Relaxed structures from a DFT study of a Si vacancy near the interface of SiO2 on the polar faces of 4H-SiC

They can include metastable forms and reference structures, such as a clean host or a free molecule. Learned potentials proposed many of the starting structures, and made any amorphous part.

A periodic cell (C91H8O63Si119, charge -1, net moment 1 μB), relaxed in r2SCAN:
281
Lattice="11.0972 0 0 -0.4268 11.089 0 -0.8096 0.6209 25.9901" pbc="T T T"
O 9.812 6.009 0.065
C 4.09 4.639 0.505
C 4.952 1.654 0.666
C 1.113 5.309 0.721
C 3.267 7.647 0.657
C 0.229 8.358 0.737
C 8.337 9.188 0.676
C 10.883 0.199 0.767
C 7.97 1.111 0.764
C 1.896 2.414 0.769
C 9.976 3.211 0.845
C 6.998 3.909 0.785
C 5.357 9.84 0.796
C 2.348 10.594 0.753
C 6.353 6.819 0.881
Si 3.636 2.91 1.235
Si 2.837 5.873 1.177
Si -0.139 6.615 1.204
Si 5.727 5.117 1.343
Si 1.945 8.849 1.322
Si 9.957 9.547 1.332
Si 7.109 10.337 1.252
Si 1.476 0.695 1.374
Si 6.613 2.203 1.37
Si 0.612 3.621 1.393
Si 5.001 8.095 1.368
Si 4.07 11.051 1.36
Si 9.638 1.456 1.502
Si 8.555 4.625 1.455
C 7.662 6.609 1.713
C 2.76 5.846 3.124
C -0.276 6.551 3.107
C 7.814 7.224 3.127
C 3.613 2.892 3.169
C 5.695 5.081 3.242
C 4.883 8.073 3.237
C 1.905 8.809 3.21
C 9.999 9.522 3.228
C 7.042 10.315 3.192
C 4.039 11.034 3.243
C 1.471 0.67 3.26
C 9.605 1.398 3.338
C 6.59 2.15 3.255
C 0.621 3.617 3.269
C 8.706 4.358 3.303
Si 2.34 4.127 3.815
Si 10.423 4.845 3.848
Si 4.446 6.341 3.835
Si 1.467 7.067 3.771
Si 9.536 7.78 3.759
Si 6.611 8.553 3.781
Si 6.18 0.418 3.855
Si 3.183 1.171 3.85
Si 0.211 1.899 3.913
Si 8.297 2.63 3.887
Si 5.294 3.369 3.862
Si 7.402 5.569 3.895
Si 3.609 9.304 3.854
Si 0.607 10.021 3.852
Si 8.729 10.748 3.873
C 2.34 4.12 5.732
C 10.434 4.852 5.743
C 4.444 6.339 5.738
C 1.465 7.063 5.694
C 9.564 7.788 5.694
C 6.6 8.55 5.709
C 6.167 0.407 5.756
C 3.18 1.165 5.76
C 0.199 1.895 5.793
C 8.291 2.623 5.776
C 5.303 3.366 5.763
C 7.422 5.579 5.781
C 3.602 9.296 5.753
C 0.615 10.023 5.756
C 8.725 10.751 5.766
Si -0.238 6.577 6.332
Si 7.86 7.316 6.343
Si 1.475 0.66 6.39
Si 9.576 1.387 6.376
Si 6.582 2.126 6.378
Si 3.604 2.884 6.386
Si 0.632 3.629 6.364
Si 8.72 4.353 6.366
Si 5.714 5.1 6.372
Si 2.746 5.843 6.359
Si 4.889 8.063 6.353
Si 1.896 8.789 6.358
Si 10 9.513 6.357
Si 7.018 10.265 6.374
Si 4.033 11.018 6.382
C -0.223 6.581 8.225
C 7.86 7.329 8.23
C 1.473 0.663 8.287
C 9.573 1.384 8.256
C 6.576 2.12 8.266
C 3.604 2.88 8.29
C 0.635 3.626 8.252
C 8.729 4.351 8.251
C 5.715 5.105 8.256
C 2.747 5.842 8.269
C 4.886 8.062 8.259
C 1.9 8.788 8.262
C 10.004 9.523 8.26
C 7.011 10.272 8.279
C 4.029 11.015 8.286
Si 10.033 3.1 8.847
Si 6.987 3.853 8.837
Si 9.157 6.11 8.818
Si 7.87 0.91 8.91
Si 4.876 1.647 8.937
Si 1.9 2.396 8.917
Si 4.021 4.606 8.914
Si 1.042 5.346 8.896
Si 6.161 6.829 8.882
Si 3.184 7.563 8.902
Si 0.191 8.295 8.885
Si 8.293 9.04 8.893
Si 5.307 9.78 8.914
Si 2.325 10.515 8.904
Si -0.671 11.255 8.894
C 10.046 3.09 10.714
C 6.98 3.845 10.693
C 9.157 6.116 10.674
C 7.873 0.917 10.827
C 1.9 2.405 10.83
C 4.029 4.607 10.827
C 1.044 5.341 10.815
C 6.162 6.827 10.786
C 3.188 7.565 10.818
C 0.188 8.291 10.785
C 8.291 9.041 10.797
C 5.306 9.781 10.827
C 2.322 10.518 10.801
C -0.673 11.266 10.795
C 4.873 1.647 10.871
Si 8.728 4.351 11.104
Si 1.466 0.669 11.406
Si 9.582 1.419 11.45
Si 5.765 5.09 11.389
Si -0.263 6.559 11.395
Si 7.877 7.296 11.389
Si 1.891 8.795 11.416
Si 10.008 9.537 11.396
Si 7.016 10.275 11.443
Si 6.601 2.16 11.451
Si 3.593 2.897 11.5
Si 0.598 3.619 11.454
Si 2.756 5.842 11.453
Si 4.897 8.057 11.462
Si 4.017 10.994 11.479
C 8.734 4.336 12.831
C 1.471 0.673 13.269
C 5.809 5.077 13.275
C -0.29 6.531 13.304
C 7.895 7.268 13.292
C 1.874 8.793 13.297
C 10.011 9.554 13.271
C 7.016 10.276 13.338
C 9.579 1.447 13.437
C 6.614 2.174 13.389
C 0.56 3.623 13.415
C 2.776 5.856 13.364
C 4.914 8.052 13.412
C 4.015 10.977 13.408
C 3.576 2.917 13.47
Si 7.63 5.435 13.805
Si 8.351 2.875 13.887
Si 10.19 4.79 13.858
Si 4.548 6.296 13.928
Si 1.415 7.07 13.902
Si 9.591 7.811 13.856
Si 0.612 10.041 13.89
Si 8.725 10.772 13.94
Si 6.165 0.427 13.973
Si 3.157 1.143 13.968
Si 0.22 1.87 13.995
Si 5.342 3.41 13.968
Si 2.241 4.193 14.049
Si 6.658 8.523 13.974
Si 3.552 9.213 14.037
C 8.714 4.403 15.157
H 1.256 7.145 15.35
O 9.535 7.942 15.49
O 0.663 10.207 15.539
O 6.058 0.445 15.592
O 2.949 1.021 15.602
O 5.508 3.624 15.603
O 4.783 6.161 15.561
O 6.986 8.561 15.611
O 8.733 10.514 15.576
O 0.422 1.657 15.659
O 1.986 4.482 15.669
O 3.326 8.942 15.658
Si 8.485 9.003 16.148
Si 1.521 0.54 16.229
H 8.693 4.444 16.244
Si 5.181 4.913 16.528
H 10.38 1.761 17.084
Si 2.393 5.133 17.106
O 2.448 6.75 17.106
Si 3.085 8.247 17.12
Si 6.207 0.767 17.155
O 7.433 1.803 17.338
O 3.874 4.564 17.416
O 4.863 1.481 17.736
O 6.269 5.288 17.658
O 8.761 8.951 17.716
O 4.55 8.184 17.792
O 1.206 11.497 17.831
O 10.004 1.537 17.947
O 6.065 10.424 17.877
O 2.094 9.106 18.072
O 1.489 4.59 18.333
Si 8.6 2.158 18.403
O 8.725 3.779 18.55
O 8.95 6.481 18.732
Si 5.577 9.079 18.65
Si 1.471 10.323 18.947
Si 8.4 7.992 18.967
Si 4.538 2.232 19.143
O 6.786 8.089 19.066
O 2.978 2.626 19.301
Si 5.876 5.051 19.256
O 5.476 3.497 19.414
Si 8.699 5.078 19.523
Si 1.86 3.726 19.672
H 4.825 5.95 19.72
O 0.07 9.994 19.669
O 8.166 1.444 19.788
O 4.837 9.56 19.988
O 7.213 5.24 20.149
O 0.506 3.013 20.207
O 2.498 10.688 20.163
O 4.969 1.17 20.269
O 9.068 8.576 20.304
O 9.779 4.866 20.7
Si 4.048 10.782 20.672
O 2.391 4.694 20.887
Si -0.988 9.682 20.858
Si 8.662 1.15 21.297
Si -0.524 3.594 21.336
O 9.261 10.982 21.309
O 9.515 2.461 21.75
O 0.944 6.661 21.863
O -0.201 9.04 22.121
O 7.332 0.918 22.199
Si 1.64 5.24 22.233
O 4.478 10.698 22.221
O 0.417 4.181 22.539
Si 0.228 7.691 22.889
Si 5.631 11.473 23.086
O 2.613 5.493 23.497
O 9.97 7.01 23.522
O 5.276 1.513 23.91
O 1.325 7.941 24.053
O 4.229 3.718 24.241
O 8.807 4.65 24.223
O 6.177 10.485 24.205
O 8.749 10.491 24.289
O 0.031 11.361 24.328
O 2.675 1.629 24.363
O 9.783 2.182 24.364
O 5.142 6.041 24.369
O 6.923 8.152 24.413
O 2.44 10.157 24.353
O 4.144 8.276 24.451
Si 3.757 5.192 24.626
Si 9.706 5.936 24.704
Si 4.134 2.221 24.779
Si 2.596 8.613 24.819
Si 10.074 0.651 24.893
Si 7.412 9.698 24.906
Si 1.534 11.369 24.903
Si 5.526 7.514 24.973
Si 8.793 3.247 25.119
O 7.464 2.223 25.344
O 0.114 5.585 25.278
H -0.586 9.019 25.631
H 0.999 3.042 25.665
H 6.209 4.495 25.684
H 4.521 10.451 25.694

A periodic cell (C91H8O63Si119, charge -3, net moment 1 μB), relaxed in r2SCAN:
281
Lattice="11.0972 0 0 -0.4268 11.089 0 -0.8096 0.6209 25.9901" pbc="T T T"
C 4.066 4.639 0.528
C 4.979 1.666 0.682
C 1.018 5.259 0.68
C 3.203 7.628 0.665
C 8.303 9.184 0.698
C 10.887 0.113 0.774
C 7.969 1.102 0.758
C 1.926 2.373 0.791
C 10.073 3.042 0.784
C 7.082 3.992 0.82
C 0.138 8.244 0.805
C 5.325 9.841 0.81
C 2.327 10.55 0.772
C 6.28 6.861 0.915
Si 10.618 6.411 1.103
Si 3.642 2.903 1.244
Si 2.741 5.855 1.175
Si 1.853 8.788 1.339
Si 7.084 10.345 1.253
Si 1.463 0.663 1.375
Si 6.668 2.262 1.366
Si 0.595 3.568 1.364
Si 5.736 5.134 1.366
Si 4.933 8.103 1.38
Si 9.94 9.484 1.353
Si 4.051 11.054 1.369
Si 9.661 1.415 1.474
Si 8.613 4.935 1.525
C 7.549 6.633 1.796
C 2.726 5.851 3.136
C 3.603 2.898 3.186
C -0.271 6.565 3.211
C 7.774 7.283 3.186
C 1.88 8.809 3.236
C 7.015 10.337 3.205
C 1.453 0.668 3.272
C 9.589 1.402 3.336
C 6.583 2.177 3.261
C 0.601 3.622 3.27
C 5.666 5.096 3.27
C 4.85 8.089 3.257
C 9.974 9.524 3.26
C 4.021 11.047 3.258
C 8.693 4.401 3.351
Si 6.167 0.446 3.85
Si 2.313 4.133 3.809
Si 4.412 6.348 3.835
Si 1.422 7.067 3.788
Si 9.532 7.775 3.784
Si 6.581 8.586 3.803
Si 3.162 1.181 3.85
Si 0.191 1.909 3.903
Si 8.296 2.668 3.867
Si 5.282 3.385 3.866
Si 10.416 4.874 3.863
Si 7.381 5.596 3.889
Si 3.577 9.315 3.858
Si 0.583 10.021 3.859
Si 8.71 10.76 3.874
C 2.326 4.13 5.746
C 1.464 7.077 5.734
C 9.543 7.8 5.735
C 6.575 8.571 5.737
C 6.151 0.425 5.766
C 3.163 1.176 5.773
C 0.185 1.902 5.801
C 8.282 2.635 5.782
C 5.29 3.378 5.778
C 10.428 4.853 5.781
C 7.404 5.595 5.804
C 4.427 6.352 5.754
C 3.584 9.312 5.771
C 0.598 10.03 5.777
C 8.707 10.762 5.782
Si -0.247 6.584 6.336
Si 1.458 0.668 6.389
Si 9.561 1.4 6.371
Si 6.574 2.142 6.374
Si 3.59 2.896 6.385
Si 0.618 3.637 6.368
Si 8.709 4.367 6.363
Si 5.703 5.115 6.374
Si 2.732 5.855 6.367
Si 7.84 7.328 6.351
Si 4.869 8.076 6.357
Si 1.882 8.796 6.368
Si 9.981 9.522 6.363
Si 7 10.281 6.377
Si 4.019 11.032 6.38
C -0.234 6.591 8.247
C 1.462 0.673 8.301
C 9.563 1.396 8.267
C 6.568 2.133 8.277
C 3.593 2.89 8.303
C 0.628 3.633 8.27
C 8.717 4.361 8.269
C 5.702 5.116 8.272
C 2.737 5.849 8.29
C 7.845 7.341 8.252
C 4.871 8.073 8.276
C 1.889 8.802 8.285
C 9.993 9.536 8.28
C 6.999 10.286 8.295
C 4.019 11.027 8.298
Si 10.023 3.112 8.85
Si 6.978 3.865 8.841
Si 9.146 6.121 8.824
Si 7.861 0.923 8.911
Si 4.868 1.658 8.936
Si 1.891 2.405 8.922
Si 4.011 4.615 8.919
Si 1.031 5.355 8.901
Si 6.148 6.839 8.887
Si 3.171 7.573 8.909
Si 0.179 8.305 8.891
Si 8.282 9.051 8.897
Si 5.295 9.791 8.916
Si 2.315 10.526 8.909
Si -0.681 11.266 8.898
C 10.04 3.099 10.726
C 6.972 3.854 10.705
C 9.149 6.126 10.688
C 7.867 0.928 10.839
C 1.894 2.413 10.844
C 4.022 4.615 10.841
C 1.037 5.349 10.831
C 6.153 6.837 10.8
C 3.18 7.574 10.833
C 0.181 8.301 10.801
C 8.285 9.051 10.809
C 5.299 9.791 10.837
C 2.316 10.529 10.815
C -0.68 11.277 10.809
C 4.868 1.657 10.882
Si 8.721 4.36 11.107
Si 1.46 0.679 11.412
Si 5.757 5.098 11.393
Si -0.27 6.568 11.4
Si 7.87 7.306 11.392
Si 1.884 8.805 11.422
Si 10.002 9.547 11.401
Si 7.011 10.284 11.443
Si 9.577 1.429 11.453
Si 6.595 2.17 11.453
Si 3.588 2.906 11.503
Si 0.592 3.627 11.458
Si 2.75 5.851 11.458
Si 4.889 8.067 11.464
Si 4.011 11.004 11.481
C 8.73 4.344 12.838
C 1.468 0.681 13.28
C 5.805 5.086 13.284
C -0.294 6.54 13.315
C 7.891 7.276 13.3
C 1.87 8.802 13.308
C 10.008 9.563 13.282
C 7.015 10.283 13.342
C 6.611 2.182 13.398
C 0.557 3.632 13.428
C 2.774 5.866 13.377
C 4.91 8.061 13.42
C 4.014 10.986 13.416
C 9.576 1.456 13.45
C 3.574 2.926 13.48
Si 7.627 5.444 13.81
Si 8.348 2.884 13.894
Si 10.186 4.799 13.864
Si 4.546 6.305 13.932
Si 1.411 7.079 13.909
Si 9.587 7.819 13.86
Si 0.609 10.05 13.897
Si 8.721 10.781 13.944
Si 6.167 0.432 13.971
Si 3.156 1.152 13.971
Si 0.219 1.879 14.003
Si 5.34 3.418 13.973
Si 6.654 8.531 13.976
Si 3.55 9.223 14.04
Si 2.241 4.201 14.054
C 8.71 4.412 15.165
H 1.253 7.154 15.358
O 9.531 7.948 15.497
O 0.664 10.215 15.549
O 6.085 0.429 15.593
O 2.955 1.029 15.607
O 5.51 3.632 15.61
O 4.792 6.175 15.567
O 6.981 8.567 15.616
O 8.727 10.52 15.583
O 0.43 1.666 15.67
O 2 4.486 15.679
O 3.33 8.954 15.666
Si 8.48 9.009 16.15
Si 1.53 0.548 16.234
H 8.688 4.451 16.251
Si 5.196 4.926 16.531
H 10.403 1.766 17.086
Si 2.408 5.142 17.111
O 2.451 6.76 17.109
Si 3.097 8.253 17.124
Si 6.245 0.744 17.153
O 7.47 1.777 17.343
O 3.892 4.588 17.425
O 4.9 1.456 17.721
O 6.292 5.294 17.656
O 8.755 8.954 17.717
O 4.566 8.173 17.784
O 1.232 11.503 17.833
O 10.036 1.532 17.95
O 6.096 10.401 17.877
O 2.119 9.116 18.084
O 1.513 4.589 18.336
Si 8.631 2.144 18.415
O 8.741 3.77 18.529
O 8.959 6.482 18.717
Si 5.588 9.066 18.653
Si 8.408 7.992 18.969
Si 1.49 10.333 18.957
Si 4.571 2.21 19.123
O 6.793 8.072 19.074
O 3.007 2.588 19.228
Si 5.908 5.036 19.256
O 5.504 3.482 19.385
Si 8.733 5.07 19.505
O 0.073 10.012 19.641
Si 1.915 3.696 19.653
H 4.862 5.933 19.733
O 8.206 1.433 19.799
O 4.832 9.552 19.973
O 7.25 5.217 20.141
O 0.559 2.996 20.184
O 2.513 10.694 20.176
O 4.994 1.159 20.257
O 9.076 8.591 20.292
O 9.847 4.868 20.641
Si 4.07 10.778 20.688
O 2.525 4.614 20.857
Si -0.959 9.68 20.854
Si 8.706 1.159 21.323
Si -0.461 3.61 21.313
O 9.303 10.982 21.323
O 9.57 2.481 21.711
O 1.22 6.701 21.7
O -0.124 8.995 22.049
O 7.365 0.934 22.203
Si 1.771 5.244 22.173
O 4.534 10.691 22.217
O 0.509 4.224 22.465
Si 0.351 7.612 22.744
O -0.932 6.705 23.123
Si 5.664 11.491 23.111
O 2.672 5.488 23.475
O 5.259 1.53 23.873
O 1.326 7.89 24
O 8.911 4.527 24.125
O 6.202 10.523 24.234
O 9.727 2.034 24.295
O 4.211 3.707 24.255
O 8.765 10.375 24.294
O 0.034 11.304 24.323
O 2.686 1.588 24.391
O 5.141 6.031 24.411
O 6.841 8.167 24.401
O 2.416 10.121 24.35
Si 9.797 5.879 24.485
O 4.096 8.244 24.46
Si 3.76 5.181 24.668
Si 4.135 2.212 24.803
Si 2.55 8.579 24.831
Si 7.402 9.66 24.937
Si 1.524 11.332 24.928
Si 9.641 11.644 24.904
Si 5.484 7.516 25.013
Si 8.837 3.177 25.102
O 0.139 5.516 25.222
O 7.445 2.199 25.332
O 9.105 6.92 25.478
H 1.018 3.016 25.688
H 6.297 4.575 25.719
H -0.678 8.94 25.699
H 4.485 10.448 25.707

A periodic cell (C91H8O63Si119, charge -2), relaxed in r2SCAN:
281
Lattice="11.0972 0 0 -0.4268 11.089 0 -0.8096 0.6209 25.9901" pbc="T T T"
C 4.083 4.641 0.514
C 4.95 1.651 0.673
C 1.096 5.309 0.711
C 3.265 7.647 0.66
C 8.336 9.199 0.683
C 10.881 0.198 0.773
C 7.966 1.117 0.77
C 1.897 2.414 0.777
C 9.987 3.198 0.842
C 6.974 3.901 0.8
C 0.235 8.373 0.752
C 5.354 9.839 0.806
C 2.348 10.596 0.76
C 6.349 6.814 0.884
Si 3.633 2.915 1.236
Si 2.823 5.87 1.176
Si -0.18 6.618 1.158
Si 1.944 8.85 1.329
Si 9.956 9.55 1.338
Si 7.109 10.341 1.255
Si 1.472 0.698 1.376
Si 6.608 2.205 1.381
Si 0.599 3.622 1.386
Si 5.739 5.132 1.383
Si 5.01 8.085 1.372
Si 4.068 11.051 1.365
Si 9.637 1.469 1.501
Si 8.456 4.709 1.531
C 7.601 6.44 1.804
C 2.741 5.85 3.127
C -0.29 6.554 3.098
C 3.602 2.887 3.175
C 7.819 7.23 3.153
C 4.878 8.07 3.244
C 1.901 8.81 3.218
C 9.999 9.527 3.236
C 7.034 10.316 3.199
C 1.464 0.671 3.265
C 9.595 1.398 3.344
C 6.576 2.148 3.268
C 0.612 3.62 3.27
C 8.691 4.347 3.343
C 5.641 5.072 3.279
C 4.032 11.033 3.25
Si 3.174 1.171 3.85
Si 2.33 4.128 3.812
Si 10.408 4.848 3.841
Si 7.368 5.575 3.844
Si 4.424 6.338 3.844
Si 1.446 7.066 3.762
Si 9.528 7.782 3.755
Si 6.615 8.544 3.776
Si 6.175 0.416 3.858
Si 0.201 1.903 3.91
Si 8.286 2.63 3.894
Si 5.275 3.367 3.873
Si 3.606 9.302 3.854
Si 0.602 10.023 3.852
Si 8.724 10.748 3.872
C 2.334 4.12 5.736
C 10.429 4.854 5.748
C 1.458 7.064 5.697
C 9.561 7.788 5.701
C 6.596 8.549 5.713
C 6.16 0.404 5.763
C 3.173 1.164 5.766
C 0.192 1.896 5.797
C 8.284 2.618 5.787
C 5.294 3.361 5.777
C 7.41 5.575 5.779
C 4.434 6.342 5.751
C 3.597 9.296 5.759
C 0.61 10.023 5.762
C 8.72 10.75 5.771
Si -0.244 6.577 6.33
Si 7.853 7.304 6.333
Si 1.468 0.66 6.388
Si 9.569 1.386 6.375
Si 6.575 2.124 6.38
Si 3.597 2.883 6.387
Si 0.624 3.632 6.36
Si 8.707 4.358 6.356
Si 5.713 5.101 6.367
Si 2.738 5.845 6.358
Si 4.885 8.063 6.351
Si 1.89 8.787 6.354
Si 9.994 9.51 6.354
Si 7.013 10.261 6.371
Si 4.027 11.017 6.38
C -0.228 6.58 8.23
C 7.856 7.328 8.233
C 1.467 0.662 8.291
C 9.569 1.383 8.261
C 6.571 2.119 8.273
C 3.597 2.88 8.296
C 0.63 3.625 8.255
C 8.724 4.35 8.255
C 5.708 5.105 8.261
C 2.74 5.841 8.274
C 4.881 8.063 8.264
C 1.895 8.788 8.266
C 10 9.522 8.265
C 7.007 10.271 8.283
C 4.025 11.015 8.291
Si 10.028 3.101 8.845
Si 6.983 3.854 8.835
Si 9.152 6.109 8.816
Si 7.866 0.909 8.908
Si 4.871 1.647 8.935
Si 1.894 2.396 8.916
Si 4.016 4.606 8.912
Si 1.036 5.346 8.895
Si 6.157 6.827 8.879
Si 3.18 7.563 8.901
Si 0.186 8.294 8.883
Si 8.289 9.037 8.89
Si 5.303 9.78 8.913
Si 2.321 10.514 8.903
Si -0.675 11.254 8.893
C 10.043 3.089 10.717
C 6.976 3.845 10.695
C 9.154 6.116 10.677
C 7.87 0.916 10.831
C 1.896 2.404 10.834
C 4.025 4.606 10.831
C 1.04 5.34 10.82
C 6.159 6.827 10.789
C 3.185 7.564 10.821
C 0.186 8.291 10.789
C 8.289 9.041 10.799
C 5.303 9.781 10.83
C 2.319 10.518 10.804
C -0.676 11.265 10.799
C 4.87 1.647 10.875
Si 8.725 4.351 11.102
Si 1.463 0.669 11.406
Si 9.58 1.418 11.448
Si 6.598 2.16 11.449
Si 5.761 5.089 11.387
Si -0.267 6.558 11.394
Si 7.875 7.296 11.387
Si 1.889 8.794 11.415
Si 10.006 9.536 11.395
Si 7.014 10.274 11.441
Si 3.59 2.898 11.498
Si 0.594 3.618 11.453
Si 2.753 5.841 11.452
Si 4.894 8.057 11.459
Si 4.014 10.994 11.477
C 8.732 4.336 12.831
C 1.47 0.672 13.271
C 5.807 5.077 13.276
C -0.292 6.531 13.306
C 7.894 7.268 13.294
C 1.872 8.793 13.299
C 10.01 9.553 13.273
C 7.015 10.275 13.338
C 9.578 1.447 13.44
C 6.613 2.174 13.39
C 0.558 3.623 13.419
C 2.775 5.857 13.367
C 4.913 8.052 13.413
C 4.015 10.977 13.41
C 3.575 2.918 13.472
Si 7.629 5.435 13.803
Si 8.349 2.875 13.887
Si 10.188 4.79 13.858
Si 4.547 6.296 13.926
Si 1.413 7.07 13.902
Si 9.589 7.811 13.856
Si 0.611 10.041 13.89
Si 8.723 10.772 13.939
Si 6.165 0.426 13.971
Si 3.156 1.143 13.966
Si 0.219 1.87 13.996
Si 5.341 3.41 13.967
Si 2.24 4.193 14.049
Si 6.656 8.523 13.973
Si 3.552 9.213 14.035
C 8.711 4.404 15.158
H 1.255 7.146 15.351
O 9.533 7.941 15.492
O 0.664 10.207 15.541
O 6.07 0.44 15.592
O 2.951 1.022 15.601
O 5.509 3.624 15.603
O 4.786 6.164 15.561
O 6.984 8.561 15.612
O 8.731 10.514 15.577
O 0.425 1.657 15.661
O 1.99 4.482 15.672
O 3.329 8.945 15.66
Si 8.483 9.003 16.147
Si 1.525 0.541 16.228
H 8.69 4.444 16.244
Si 5.186 4.915 16.526
H 10.386 1.76 17.081
Si 2.399 5.135 17.107
O 2.452 6.752 17.107
Si 3.091 8.248 17.12
Si 6.22 0.761 17.153
O 7.445 1.796 17.342
O 3.88 4.569 17.416
O 4.875 1.476 17.727
O 6.277 5.289 17.655
O 8.759 8.951 17.715
O 4.558 8.181 17.788
O 1.218 11.5 17.829
O 10.015 1.536 17.946
O 6.074 10.419 17.879
O 2.106 9.11 18.075
O 1.498 4.591 18.335
Si 8.612 2.155 18.409
O 8.733 3.779 18.544
O 8.953 6.483 18.73
Si 5.581 9.077 18.652
Si 1.48 10.327 18.949
Si 8.405 7.995 18.97
Si 4.547 2.225 19.134
O 6.79 8.087 19.071
O 2.985 2.613 19.276
Si 5.885 5.046 19.254
O 5.484 3.493 19.403
Si 8.71 5.077 19.52
Si 1.879 3.718 19.669
H 4.836 5.945 19.72
O 0.07 10.004 19.652
O 8.183 1.445 19.793
O 4.833 9.557 19.983
O 7.223 5.233 20.145
O 0.522 3.014 20.203
O 2.503 10.691 20.167
O 4.978 1.165 20.259
O 9.076 8.584 20.3
O 9.798 4.87 20.686
Si 4.056 10.782 20.679
O 2.44 4.666 20.879
Si -0.973 9.686 20.856
Si 8.679 1.156 21.308
Si -0.502 3.605 21.335
O 9.278 10.985 21.311
O 9.536 2.47 21.741
O 1.045 6.679 21.802
O -0.159 9.035 22.091
O 7.343 0.926 22.199
Si 1.691 5.246 22.217
O 4.498 10.701 22.219
O 0.448 4.206 22.517
Si 0.283 7.673 22.839
Si 5.643 11.483 23.099
O 10.039 6.926 23.387
O 2.642 5.493 23.49
O 5.272 1.524 23.898
O 1.343 7.931 24.031
O 4.228 3.719 24.25
O 8.837 4.643 24.206
O 6.187 10.503 24.215
O 8.755 10.479 24.29
O 0.03 11.367 24.332
O 2.681 1.623 24.366
O 9.765 2.167 24.354
O 5.148 6.043 24.378
O 6.911 8.165 24.402
O 4.145 8.276 24.449
O 2.431 10.154 24.355
Si 9.743 5.945 24.647
Si 3.767 5.194 24.65
Si 4.135 2.223 24.79
Si 2.599 8.609 24.824
Si 10.068 0.648 24.902
Si 7.414 9.696 24.92
Si 1.532 11.368 24.912
Si 5.529 7.517 24.99
Si 8.799 3.255 25.128
O 7.459 2.229 25.348
O 0.133 5.573 25.265
H -0.584 9.042 25.646
H 0.997 3.043 25.674
H 6.202 4.482 25.701
H 4.518 10.449 25.704
O 9.069 6.787 25.879
